Relaxed structures: P6/mmm NbB2(0001) on P63/mmc Ti3AlC2(0001)

1 cell of NbB2(0001) on 1 of Ti3AlC2(0001), with [2-1-10] along [11-20]; the film is strained by −1.0% and −1.0% in the plane and +1.1% along its normal. The learned potential PET-MAD placed the film on the substrate, for up to three pairs of terminations. DFT then relaxed up to 6 Å on each side of the interface, with the rest of the substrate held and the rest of the film rigid, and the same atoms of each slab alone.

The interface (2 Al, 8 B, 4 C, 4 Nb and 6 Ti atoms), relaxed in r2SCAN+rVV10:
24
Lattice="3.0669 0 0 -1.5335 2.6561 0 0 0 43.2" pbc="T T F"
Al -1.53 2.655 6.819
Ti -0.001 1.77 9.058
C 1.533 0.884 10.147
Ti 3.065 0 11.427
C 0 1.771 12.716
Ti 1.534 0.885 13.794
Al 0 0 16.075
Ti 1.534 0.885 18.355
C -0.002 1.772 19.413
Ti 3.065 0.002 20.764
C 1.53 0.888 21.942
Ti -0.004 1.774 23.153
B 0 0.001 24.759
B 1.531 0.888 24.792
Nb 0.001 1.771 26.489
B 3.065 0.003 28.146
B 1.532 0.888 28.137
Nb -0.001 1.773 29.818
B -0.001 0.002 31.495
B 1.532 0.888 31.495
Nb 0 1.774 33.15
B -0.001 0.003 34.887
B 1.533 0.887 34.886
Nb 0.001 1.774 36.392

The strained slab of P6/mmm NbB2(0001) alone (8 B and 4 Nb atoms), relaxed in r2SCAN+rVV10:
12
Lattice="3.0669 0 0 -1.5335 2.6561 0 0 0 25.6" pbc="T T F"
B 0.001 0.004 7.035
B 1.535 0.888 7.034
Nb 0.002 1.774 8.705
B 0 0.004 10.335
B 1.536 0.888 10.335
Nb 0.002 1.774 12.014
B 0.002 0.003 13.691
B 1.535 0.889 13.691
Nb 0.003 1.774 15.345
B 0.002 0.004 17.083
B 1.536 0.888 17.082
Nb 0.004 1.775 18.587
